Relaxed structures from a DFT study of interstitial H in amorphous InGaZnO4

They can include metastable forms and reference structures, such as a clean host or a free molecule. Learned potentials proposed many of the starting structures, and made any amorphous part.

A periodic cell (Ga24HIn24O96Zn24, charge +1), relaxed in HSE06:
169
Lattice="12.9591 0 0 0 12.9591 0 0 0 12.9591" pbc="T T T"
O 7.504 0.447 0.127
Zn 1.167 10.162 0.243
O 10.38 0.622 0.266
O 3.333 5.755 0.269
In 5.357 6.159 0.359
Zn 11.28 9.814 0.488
In 10.271 2.655 0.583
Zn 8.788 8.274 0.791
In 12.032 6.93 0.949
O 0.445 0.947 1.125
Zn 11.827 12.75 1.145
O 7.69 6.775 1.203
O 2.771 9.695 1.175
O 9.639 4.492 1.251
O 12.626 10.969 1.293
O 6.642 2.582 1.527
O 10.506 8.342 1.534
In 2.536 4.319 1.575
In 4.339 11.033 1.617
O 3.475 12.905 1.644
O 6.049 9.597 1.705
O 8.898 11.417 1.682
Ga 7.087 0.851 1.889
O 3.986 2.933 2.021
Zn 1.629 12.666 2.144
O 5.557 5.388 2.242
O 0.811 7.048 2.227
Ga 7.314 10.819 2.33
O 0.645 3.988 2.404
O 6.161 12.299 2.446
O 10.978 2.527 2.606
Ga 5.601 3.59 2.653
In 2.269 8.377 2.663
Ga 3.668 1.346 2.831
O 11.488 6.006 2.931
Ga 7.673 6.335 3.005
O 8.464 0.962 3.108
In 12.914 2.092 3.073
O 4.119 7.718 3.112
Ga 12.539 10.912 3.23
Zn 9.809 12.479 3.201
O 11.686 12.556 3.157
In 10.188 4.337 3.293
Ga 0.381 5.596 3.264
O 1.387 11.2 3.353
O 1.921 1.316 3.477
O 2.843 5.228 3.544
Zn 10.634 7.862 3.629
O 8.165 4.669 3.666
Ga 4.572 6.025 3.838
O 4.213 10.722 3.821
In 5.494 9.025 3.936
O 11.876 9.406 3.993
O 7.35 10.037 3.956
O 5.026 1.318 4.092
O 6.325 6.974 4.127
O 8.799 7.39 4.135
Zn 5.21 12.339 4.379
O 5.371 4.12 4.45
O 1.921 8.877 4.674
Ga 2.421 10.801 4.906
In 8.062 1.053 5.067
O 0.53 5.474 5.08
O 12.946 1.727 5.159
O 9.442 12.072 5.166
Zn 7.174 4.481 5.287
O 2.988 12.625 5.334
Ga 1.76 1.173 5.42
O 10.874 4.065 5.351
Zn 8.196 10.636 5.51
In 2.422 4.758 5.604
O 11.293 7.229 5.608
Ga 7.474 7.658 5.562
O 4.021 6.272 5.734
O 6.751 12.462 5.712
In 12.88 8.945 5.799
In 4.875 2.554 5.897
O 2.764 2.711 5.888
Ga 11.847 5.492 5.93
O 7.068 2.624 6.027
O 5.975 8.765 6.044
O 0.674 10.92 6.006
Zn 11.446 2.328 6.189
In 3.036 8.078 6.339
O 8.654 8.931 6.497
O 9.571 1.475 6.551
O 7.108 6.02 6.558
O 3.399 10.156 6.578
Ga 10.234 7.995 6.917
Ga 9.952 12.585 6.86
O 1.162 7.94 7.175
O 11.372 9.381 7.275
In 3.451 12.206 7.317
O 1.473 0.357 7.356
O 4.776 1.003 7.425
Ga 5.35 6.017 7.352
Ga 0.17 11.92 7.396
O 4.84 4.194 7.497
Ga 6.365 12.784 7.478
O 11.577 12.856 7.584
Zn 8.111 2.409 7.697
O 2.087 5.075 7.708
O 12.19 5.483 7.722
O 4.31 7.476 8.01
In 5.327 9.434 7.985
O 8.751 11.724 7.978
O 5.306 11.479 8.102
O 12.466 2.5 8.154
O 9.628 6.854 8.198
Zn 8.099 5.688 8.4
Zn 8.556 9.779 8.368
Zn 1.375 1.87 8.567
In 0.84 6.557 8.636
O 7.136 0.963 8.67
Ga 3.381 4.217 8.657
O 8.404 3.835 8.858
Ga 12.178 4.12 8.9
H 2.508 10.659 9.02
O 6.272 6.08 9.138
Zn 11.793 9.526 9.146
O 12.899 11.117 9.136
Zn 11.652 1.019 9.245
O 6.99 9.116 9.213
O 2.548 11.62 9.192
O 3.02 2.518 9.251
In 4.96 1.58 9.514
Zn 8.577 0.001 9.598
O 9.899 1.425 9.815
O 12.274 7.695 9.806
O 4.032 9.453 9.804
O 9.883 9.291 9.854
O 10.815 4.422 10.114
In 4.023 7.408 10.136
Ga 9.404 3.167 10.235
O 0.456 4.673 10.174
O 3.879 5.178 10.199
In 10.317 7.023 10.177
Ga 0.979 11.992 10.335
O 0.426 0.805 10.44
Zn 5.936 4.659 10.415
O 1.991 7.065 10.4
Zn 7.034 7.61 10.395
O 4.846 12.915 10.729
O 5.966 2.784 10.753
O 8.478 6.448 10.85
In 3.851 11.124 10.962
O 8.152 11.835 11.131
Ga 9.008 10.158 11.208
Zn 0.472 7.65 11.416
In 2.198 5.12 11.548
Ga 12.047 4.822 11.645
O 1.843 11.292 11.748
O 5.428 7.616 11.771
Zn 6.318 12.483 11.861
O 8.814 3.228 11.967
O 10.796 6.195 12.201
O 7.959 9.086 12.25
In 0.678 1.958 12.289
O 11.929 3.112 12.324
O 6.575 4.859 12.313
O 10.271 10.932 12.297
Zn 6.832 2.842 12.491
O 0.381 5.875 12.526
O 2.101 3.329 12.603
O 5.166 10.97 12.558
In 8.639 5.381 12.655
Zn 6.053 9.247 12.699
O 12.821 8.714 12.812
Ga 9.09 12.323 12.922

A periodic cell (Ga24HIn24O96Zn24, charge -1), relaxed in r2SCAN:
169
Lattice="12.9591 0 0 0 12.9591 0 0 0 12.9591" pbc="T T T"
O 7.529 0.389 0.152
Zn 1.2 10.159 0.22
O 10.384 0.582 0.266
O 3.322 5.761 0.283
In 5.353 6.197 0.395
Zn 11.295 9.773 0.52
In 10.235 2.629 0.591
Zn 8.75 8.31 0.768
In 12.007 6.896 0.964
Zn 11.88 12.683 1.022
O 0.461 0.931 1.107
O 7.661 6.791 1.196
O 2.777 9.662 1.182
O 9.627 4.504 1.254
O 12.642 10.926 1.314
O 6.632 2.554 1.506
In 2.512 4.306 1.578
O 10.455 8.318 1.557
In 4.34 11.034 1.565
O 3.482 12.919 1.648
O 6.067 9.586 1.658
O 8.921 11.404 1.747
Ga 7.068 0.818 1.897
O 3.973 2.925 2.048
Zn 1.639 12.646 2.127
O 0.809 7.001 2.227
O 5.567 5.357 2.255
Ga 7.319 10.794 2.347
O 0.616 3.938 2.41
O 6.153 12.266 2.462
O 10.929 2.506 2.612
Ga 5.609 3.555 2.671
In 2.255 8.357 2.664
Ga 3.648 1.339 2.871
O 11.479 5.995 2.942
Ga 7.648 6.304 2.989
O 8.475 0.97 3.082
In 12.871 2.005 3.066
O 4.126 7.676 3.059
O 11.737 12.61 3.115
Ga 12.552 10.935 3.243
Zn 9.856 12.514 3.18
In 10.157 4.334 3.299
Ga 0.372 5.551 3.274
O 1.408 11.195 3.356
O 1.907 1.252 3.524
O 2.816 5.224 3.546
O 8.103 4.614 3.634
Zn 10.617 7.866 3.624
Ga 4.565 5.997 3.842
O 4.199 10.699 3.798
In 5.476 9.006 3.92
O 11.859 9.422 3.979
O 7.37 9.96 3.952
O 5.067 1.318 4.074
O 6.319 6.962 4.126
O 8.809 7.314 4.139
Zn 5.111 12.335 4.441
O 5.36 4.114 4.464
O 1.92 8.861 4.676
Ga 2.433 10.809 4.926
In 8.062 1.025 5.049
O 12.903 1.769 5.148
O 0.508 5.45 5.095
O 9.476 12.049 5.137
Zn 7.175 4.474 5.3
O 10.793 4.114 5.352
O 3.063 12.603 5.398
Ga 1.716 1.178 5.496
Zn 8.156 10.668 5.504
In 2.41 4.737 5.618
O 11.294 7.251 5.585
Ga 7.477 7.649 5.553
O 4.023 6.256 5.728
O 6.756 12.402 5.675
In 12.881 8.954 5.793
In 4.887 2.53 5.915
O 2.784 2.703 5.853
Ga 11.819 5.505 5.938
O 7.094 2.62 6.015
O 5.966 8.739 6.042
O 0.676 10.934 5.981
Zn 11.419 2.395 6.198
In 3.032 8.065 6.356
O 9.578 1.431 6.527
O 8.652 8.939 6.461
O 7.108 6.007 6.558
O 3.426 10.131 6.567
Ga 9.989 12.551 6.848
Ga 10.229 8.008 6.901
O 1.144 7.912 7.165
O 1.369 0.429 7.271
O 11.363 9.393 7.273
O 4.83 0.973 7.394
Ga 5.346 6.001 7.361
In 3.428 12.117 7.437
O 4.847 4.179 7.503
Ga 0.233 11.889 7.453
Ga 6.403 12.75 7.459
Zn 8.182 2.402 7.666
O 2.101 5.077 7.719
O 12.164 5.519 7.729
O 11.55 12.682 7.726
O 8.701 11.721 7.926
O 12.113 2.543 8.035
O 4.298 7.454 8.015
In 5.358 9.408 8
O 5.37 11.45 8.126
O 9.619 6.851 8.166
Zn 8.592 9.79 8.341
Zn 8.094 5.691 8.424
O 7.188 0.967 8.628
Ga 3.375 4.184 8.667
In 0.834 6.541 8.651
O 8.438 3.835 8.823
Ga 12.14 4.103 8.868
Zn 1.847 1.206 9.017
O 6.271 6.088 9.136
Zn 11.865 9.548 9.13
O 0.204 10.969 9.095
Zn 11.669 1.071 9.208
O 7.059 9.082 9.201
O 3.169 2.515 9.348
O 2.634 12.351 9.328
In 5.097 1.577 9.486
Zn 8.591 12.955 9.597
O 12.284 7.698 9.815
O 9.927 9.296 9.828
O 4.132 9.486 9.803
O 9.894 1.413 9.857
O 10.79 4.471 10.127
In 10.326 7.012 10.148
In 4.004 7.452 10.145
Ga 9.402 3.163 10.231
O 0.435 4.657 10.15
O 3.881 5.193 10.196
O 0.408 0.901 10.401
Zn 5.921 4.689 10.428
O 1.978 7.071 10.424
Zn 7.039 7.615 10.426
O 5.014 0.003 10.742
O 6.089 2.825 10.723
Ga 0.56 11.896 10.67
O 8.472 6.401 10.792
In 3.76 11.285 10.762
O 8.175 11.806 11.106
Ga 8.974 10.11 11.167
Zn 0.469 7.671 11.432
In 2.196 5.117 11.542
Ga 12.025 4.824 11.63
H 12.229 11.792 11.587
O 5.421 7.605 11.768
O 1.895 11.25 11.759
Zn 6.353 12.406 11.896
O 8.809 3.232 11.973
O 10.772 6.216 12.214
O 7.896 9.009 12.174
In 0.648 1.967 12.258
O 11.897 3.128 12.347
O 6.56 4.876 12.333
O 10.156 10.797 12.393
Zn 6.824 2.857 12.495
O 0.368 5.862 12.517
O 5.081 10.971 12.488
O 2.096 3.326 12.608
In 8.637 5.395 12.643
Zn 5.981 9.287 12.622
O 12.828 8.685 12.862
Ga 9.095 12.268 12.953

A periodic cell (Ga24HIn24O96Zn24, charge -1), relaxed in HSE06:
169
Lattice="12.9591 0 0 0 12.9591 0 0 0 12.9591" pbc="T T T"
Ga 9.084 12.275 0.005
O 7.513 0.387 0.157
Zn 1.208 10.151 0.214
O 10.37 0.585 0.289
O 3.328 5.741 0.26
In 5.351 6.167 0.365
Zn 11.318 9.778 0.509
In 10.256 2.629 0.58
Zn 8.762 8.301 0.764
In 12.027 6.906 0.951
O 0.454 0.945 1.119
Zn 11.876 12.693 1.052
O 9.624 4.48 1.245
O 7.687 6.778 1.198
O 2.762 9.669 1.216
O 12.659 10.926 1.318
O 6.621 2.558 1.51
O 10.478 8.315 1.539
In 2.525 4.311 1.566
In 4.324 11.033 1.571
O 6.041 9.604 1.666
O 8.884 11.408 1.749
O 3.468 12.909 1.663
Ga 7.071 0.828 1.9
O 3.963 2.919 2.034
O 5.54 5.367 2.235
O 0.816 7.016 2.227
Zn 1.627 12.655 2.157
O 0.642 3.955 2.399
Ga 7.285 10.81 2.352
O 6.139 12.288 2.462
O 10.965 2.526 2.593
Ga 5.588 3.568 2.651
In 2.254 8.363 2.688
Ga 3.643 1.341 2.867
O 11.492 5.992 2.918
Ga 7.672 6.332 2.994
O 8.463 0.972 3.1
In 12.896 2.046 3.068
O 4.113 7.696 3.105
O 11.707 12.575 3.114
Ga 12.545 10.924 3.242
Zn 9.829 12.492 3.192
In 10.176 4.335 3.28
Ga 0.383 5.562 3.261
O 1.388 11.21 3.39
O 1.909 1.266 3.529
O 2.83 5.221 3.539
O 8.144 4.656 3.64
Zn 10.631 7.866 3.619
Ga 4.567 6.007 3.838
O 4.196 10.706 3.804
In 5.465 9.017 3.942
O 11.87 9.417 3.997
O 7.338 9.985 3.958
O 5.039 1.321 4.083
O 6.322 6.966 4.113
O 8.804 7.364 4.132
O 5.368 4.112 4.445
Zn 5.119 12.339 4.432
O 1.911 8.865 4.687
Ga 2.423 10.808 4.94
In 8.061 1.025 5.059
O 12.911 1.774 5.135
O 0.52 5.445 5.078
O 9.469 12.038 5.149
O 10.819 4.115 5.326
Zn 7.175 4.471 5.276
O 3.044 12.601 5.416
Ga 1.718 1.188 5.505
Ga 7.473 7.652 5.549
Zn 8.167 10.649 5.505
In 2.419 4.746 5.609
O 11.293 7.239 5.586
O 4.016 6.265 5.728
O 6.758 12.427 5.677
O 2.789 2.718 5.843
In 12.883 8.959 5.809
In 4.885 2.533 5.908
Ga 11.837 5.501 5.924
O 7.09 2.62 6.007
O 5.972 8.737 6.044
O 0.69 10.917 6.027
Zn 11.426 2.396 6.193
In 3.03 8.064 6.359
O 9.57 1.424 6.52
O 7.107 6.009 6.544
O 8.657 8.924 6.473
O 3.427 10.117 6.563
Ga 10.232 7.988 6.902
Ga 9.984 12.55 6.851
O 1.148 7.897 7.158
O 1.358 0.444 7.278
O 11.367 9.365 7.28
O 4.827 0.986 7.398
Ga 5.353 6.003 7.36
In 3.434 12.104 7.426
Ga 6.382 12.767 7.45
O 4.842 4.189 7.489
Ga 0.237 11.902 7.47
Zn 8.168 2.392 7.667
O 2.104 5.075 7.71
O 12.177 5.514 7.715
O 11.551 12.691 7.709
O 8.727 11.708 7.939
O 12.097 2.556 8.039
O 4.31 7.455 8.016
In 5.363 9.403 8.001
O 5.37 11.439 8.08
O 9.624 6.851 8.184
Zn 8.104 5.674 8.394
Zn 8.597 9.778 8.353
O 7.184 0.954 8.626
In 0.836 6.534 8.64
Ga 3.376 4.182 8.654
O 8.455 3.826 8.818
Ga 12.137 4.113 8.867
Zn 1.859 1.19 9.031
O 6.292 6.071 9.128
Zn 11.859 9.544 9.133
O 0.172 10.995 9.118
Zn 11.667 1.074 9.198
O 7.052 9.073 9.195
O 3.178 2.515 9.337
O 2.655 12.338 9.302
In 5.084 1.562 9.495
Zn 8.592 12.945 9.594
O 12.276 7.686 9.806
O 4.138 9.483 9.801
O 9.895 1.407 9.861
O 9.92 9.295 9.854
O 10.797 4.463 10.13
O 0.434 4.667 10.143
In 3.993 7.457 10.138
Ga 9.413 3.157 10.226
O 3.874 5.196 10.183
In 10.323 7.018 10.159
O 0.419 0.897 10.426
Zn 5.912 4.677 10.42
O 1.98 7.063 10.404
Zn 7.034 7.6 10.417
O 6.066 2.812 10.721
Ga 0.537 11.9 10.697
O 5.016 12.935 10.723
O 8.488 6.431 10.838
In 3.751 11.276 10.752
O 8.177 11.808 11.12
Ga 8.973 10.114 11.19
Zn 0.461 7.648 11.415
In 2.197 5.111 11.529
Ga 12.033 4.824 11.627
H 12.216 11.803 11.629
O 1.892 11.239 11.74
O 5.406 7.594 11.764
Zn 6.342 12.384 11.902
O 8.82 3.23 11.966
O 10.794 6.209 12.214
O 7.888 9.031 12.196
In 0.651 1.968 12.273
O 11.909 3.128 12.342
O 6.573 4.871 12.322
O 10.149 10.803 12.413
Zn 6.838 2.849 12.483
O 0.379 5.86 12.51
O 5.054 10.963 12.491
O 2.087 3.331 12.597
In 8.644 5.383 12.648
Zn 5.97 9.281 12.631
O 12.839 8.681 12.842

A periodic cell (Ga24HIn24O96Zn24, charge -1), relaxed in r2SCAN:
169
Lattice="12.9591 0 0 0 12.9591 0 0 0 12.9591" pbc="T T T"
O 7.542 0.463 0.139
Zn 1.198 10.179 0.194
O 10.408 0.632 0.284
O 3.344 5.751 0.269
In 5.383 6.171 0.377
Zn 11.296 9.703 0.385
In 10.253 2.648 0.623
Zn 8.855 8.236 0.638
In 12.026 6.858 0.943
O 0.46 0.887 1.115
Zn 11.844 12.666 1.067
O 7.688 6.789 1.166
O 2.781 9.674 1.153
O 9.534 4.446 1.313
O 12.615 10.906 1.26
O 6.624 2.558 1.518
In 2.52 4.312 1.569
O 10.509 8.284 1.557
In 4.348 11.025 1.581
O 3.488 12.911 1.623
O 6.058 9.581 1.68
O 8.922 11.419 1.678
Ga 7.076 0.829 1.897
O 3.98 2.934 2.041
Zn 1.648 12.62 2.114
O 0.821 6.962 2.219
O 5.594 5.364 2.254
Ga 7.34 10.791 2.312
O 0.635 3.923 2.413
O 6.167 12.266 2.44
In 2.26 8.34 2.623
O 10.946 2.497 2.655
Ga 5.615 3.563 2.677
Ga 3.666 1.337 2.833
O 11.477 5.957 2.955
Ga 7.659 6.308 2.971
O 4.136 7.679 3.039
O 8.479 0.971 3.087
In 12.889 2.001 3.058
O 11.722 12.55 3.126
Ga 12.551 10.877 3.189
Zn 9.839 12.5 3.175
In 10.147 4.313 3.339
Ga 0.364 5.531 3.277
O 1.409 11.158 3.317
O 1.922 1.249 3.493
O 2.833 5.217 3.538
Zn 10.612 7.849 3.608
O 8.104 4.629 3.675
Ga 4.575 6.007 3.836
O 4.208 10.695 3.801
In 5.505 9.001 3.897
O 11.885 9.366 3.947
O 7.396 9.983 3.929
O 5.053 1.314 4.071
O 6.332 6.961 4.127
O 8.812 7.321 4.122
Zn 5.127 12.331 4.429
O 5.358 4.112 4.47
O 1.941 8.841 4.651
Ga 2.441 10.78 4.896
In 8.044 1.05 5.049
O 12.924 1.71 5.149
O 0.51 5.444 5.097
O 9.432 12.082 5.133
Zn 7.161 4.506 5.327
Ga 1.749 1.139 5.438
O 10.829 4.059 5.393
O 3.051 12.585 5.366
Zn 8.137 10.665 5.508
In 2.425 4.741 5.605
O 11.263 7.226 5.64
Ga 7.504 7.652 5.555
O 4.035 6.253 5.715
O 6.726 12.432 5.676
In 12.889 8.91 5.756
In 4.875 2.526 5.915
O 2.76 2.687 5.874
Ga 11.821 5.489 5.947
O 0.671 10.911 5.918
O 7.073 2.632 6.022
O 5.998 8.778 6.015
Zn 11.453 2.33 6.201
In 3.035 8.039 6.343
O 9.574 1.486 6.546
O 8.678 8.938 6.469
O 7.153 6.032 6.588
O 3.409 10.123 6.58
Ga 9.906 12.592 6.847
Ga 10.255 8.032 6.991
O 1.144 7.888 7.143
O 1.387 0.36 7.25
O 11.422 9.427 7.234
Ga 0.15 11.881 7.332
O 4.791 0.967 7.399
Ga 5.41 5.996 7.393
In 3.408 12.145 7.417
O 4.852 4.182 7.501
Ga 6.413 12.742 7.48
O 11.508 12.723 7.647
Zn 8.105 2.439 7.693
O 2.09 5.084 7.701
O 12.169 5.442 7.736
O 8.556 11.786 7.865
O 4.32 7.435 8.001
In 5.313 9.416 7.959
O 12.46 2.427 8.107
O 5.338 11.461 8.137
Zn 8.498 9.835 8.321
O 9.689 6.969 8.358
Zn 1.403 1.733 8.625
Zn 8.205 5.754 8.598
In 0.806 6.543 8.65
O 7.127 1.002 8.656
Ga 3.375 4.212 8.652
O 8.412 3.844 8.877
Ga 12.195 4.043 8.879
Zn 11.877 9.599 9.1
O 0.149 11.087 9.053
Zn 11.632 0.977 9.242
O 6.289 6.069 9.164
O 6.996 9.051 9.155
O 3.007 2.522 9.251
O 2.739 12.332 9.367
In 4.935 1.538 9.499
Zn 8.501 12.947 9.61
O 9.917 9.59 9.661
O 9.868 1.358 9.798
O 12.319 7.768 9.81
O 4.093 9.449 9.788
O 10.865 4.245 10.129
O 0.479 4.631 10.145
In 4.038 7.412 10.135
Ga 9.399 3.102 10.237
O 3.894 5.166 10.194
Ga 1.136 12.059 10.241
O 0.367 0.831 10.414
Zn 5.937 4.639 10.412
O 2.004 7.046 10.395
In 10.312 7.331 10.405
Zn 7.043 7.641 10.431
O 5.948 2.778 10.742
O 8.477 6.417 10.81
In 3.873 11.211 10.804
O 5.033 12.935 10.769
O 8.2 11.822 11.147
Ga 9.142 10.152 11.223
Zn 0.519 7.672 11.418
In 2.207 5.098 11.535
Ga 12.047 4.754 11.62
O 1.856 11.282 11.714
O 5.446 7.608 11.774
H 10.333 8.51 11.9
Zn 6.389 12.41 11.922
O 8.801 3.179 11.971
O 7.925 9.135 12.187
In 0.683 1.921 12.275
O 6.568 4.828 12.317
O 10.773 6.018 12.26
O 10.359 11.013 12.313
O 11.954 3.09 12.416
Zn 6.808 2.796 12.476
O 0.383 5.847 12.484
O 5.125 10.96 12.519
O 2.119 3.3 12.603
In 8.639 5.333 12.635
Zn 6.034 9.271 12.659
O 12.917 8.65 12.883
Ga 9.12 12.336 12.919

A periodic cell (Ga24HIn24O96Zn24, charge -1), relaxed in HSE06:
169
Lattice="12.9591 0 0 0 12.9591 0 0 0 12.9591" pbc="T T T"
O 7.525 0.462 0.144
O 3.346 5.733 0.248
Zn 1.206 10.166 0.189
O 10.397 0.626 0.296
In 5.376 6.143 0.35
Zn 11.316 9.719 0.405
In 10.273 2.64 0.61
Zn 8.883 8.216 0.599
In 12.039 6.872 0.931
O 0.456 0.904 1.125
Zn 11.843 12.68 1.099
O 7.724 6.774 1.164
O 2.766 9.679 1.19
O 9.53 4.41 1.301
O 12.639 10.916 1.267
O 6.613 2.561 1.524
O 10.529 8.283 1.549
In 2.533 4.317 1.56
In 4.333 11.023 1.588
O 3.478 12.902 1.637
O 6.036 9.599 1.688
O 8.886 11.43 1.685
Ga 7.079 0.839 1.902
O 3.972 2.929 2.026
Zn 1.639 12.631 2.138
O 5.565 5.374 2.232
O 0.823 6.981 2.22
Ga 7.309 10.806 2.32
O 0.658 3.942 2.402
O 6.154 12.287 2.442
O 10.983 2.511 2.634
In 2.26 8.342 2.648
Ga 5.595 3.577 2.657
Ga 3.664 1.338 2.83
O 11.484 5.952 2.931
Ga 7.69 6.345 2.973
O 8.467 0.976 3.106
In 12.917 2.043 3.061
O 4.126 7.699 3.078
O 11.692 12.516 3.128
Ga 12.55 10.871 3.194
Zn 9.812 12.482 3.188
In 10.166 4.308 3.317
Ga 0.369 5.543 3.264
O 1.395 11.179 3.351
O 1.927 1.264 3.495
O 2.846 5.215 3.53
Zn 10.625 7.851 3.604
O 8.151 4.68 3.681
Ga 4.578 6.018 3.831
O 4.207 10.702 3.808
In 5.495 9.011 3.916
O 7.359 10.015 3.939
O 11.898 9.364 3.965
O 5.027 1.319 4.08
O 6.336 6.968 4.108
O 8.806 7.38 4.12
Zn 5.139 12.336 4.422
O 5.367 4.114 4.45
O 1.935 8.848 4.661
Ga 2.436 10.781 4.908
In 8.043 1.05 5.061
O 12.938 1.714 5.137
O 0.52 5.437 5.079
O 9.427 12.071 5.145
Zn 7.163 4.508 5.302
Ga 1.759 1.149 5.442
O 10.855 4.056 5.368
O 3.038 12.586 5.384
Zn 8.168 10.637 5.506
In 2.432 4.753 5.596
O 11.264 7.211 5.642
Ga 7.496 7.653 5.554
O 4.023 6.264 5.71
O 6.725 12.466 5.684
In 12.891 8.918 5.772
In 4.876 2.533 5.908
O 2.769 2.705 5.86
Ga 11.838 5.482 5.936
O 7.069 2.635 6.015
O 5.997 8.771 6.018
O 0.679 10.899 5.956
Zn 11.462 2.326 6.192
In 3.034 8.043 6.345
O 9.57 1.479 6.534
O 8.682 8.923 6.481
O 7.146 6.035 6.574
O 3.404 10.114 6.58
Ga 9.906 12.591 6.848
Ga 10.258 8.009 6.99
O 1.148 7.875 7.134
O 11.423 9.398 7.242
O 1.388 0.37 7.256
Ga 0.154 11.896 7.342
O 4.778 0.983 7.411
Ga 5.418 6 7.396
In 3.403 12.135 7.415
O 4.846 4.195 7.489
Ga 6.378 12.766 7.472
O 11.515 12.743 7.624
Zn 8.094 2.429 7.691
O 2.09 5.085 7.692
O 12.182 5.435 7.726
O 8.594 11.77 7.879
O 4.329 7.437 8.001
In 5.322 9.412 7.962
O 12.464 2.435 8.12
O 5.329 11.453 8.094
Zn 8.51 9.822 8.334
O 9.69 6.965 8.368
O 7.128 0.988 8.648
Zn 1.403 1.737 8.635
Ga 3.375 4.218 8.639
Zn 8.213 5.739 8.604
In 0.806 6.541 8.639
O 8.437 3.83 8.87
Ga 12.201 4.051 8.882
O 6.994 9.042 9.15
Zn 11.866 9.597 9.105
O 0.118 11.11 9.066
Zn 11.64 0.976 9.24
O 3.014 2.531 9.245
O 6.301 6.057 9.16
O 2.732 12.299 9.356
In 4.917 1.532 9.51
Zn 8.509 12.933 9.598
O 9.914 9.582 9.69
O 9.876 1.349 9.803
O 12.308 7.754 9.803
O 4.112 9.445 9.792
O 10.877 4.232 10.133
O 0.48 4.643 10.145
In 4.027 7.417 10.127
Ga 9.413 3.091 10.233
O 3.884 5.174 10.183
Ga 1.137 12.056 10.244
O 0.383 0.829 10.437
Zn 5.923 4.633 10.412
O 2.004 7.045 10.379
In 10.307 7.327 10.41
Zn 7.042 7.632 10.436
O 5.928 2.769 10.741
O 5.03 12.911 10.743
O 8.485 6.414 10.829
In 3.865 11.199 10.802
Ga 9.126 10.156 11.236
O 8.201 11.828 11.159
Zn 0.504 7.654 11.402
In 2.203 5.097 11.525
Ga 12.051 4.753 11.622
O 1.862 11.26 11.699
O 5.428 7.596 11.775
H 10.302 8.476 11.913
Zn 6.375 12.399 11.923
O 8.81 3.173 11.961
O 7.907 9.134 12.183
In 0.687 1.923 12.288
O 6.578 4.822 12.312
O 10.783 6.011 12.266
O 10.333 10.998 12.341
O 11.964 3.087 12.41
Zn 6.82 2.788 12.467
O 0.386 5.849 12.479
O 5.101 10.956 12.522
O 2.109 3.306 12.593
In 8.647 5.315 12.637
Zn 6.02 9.266 12.669
O 12.914 8.652 12.861
Ga 9.106 12.338 12.928
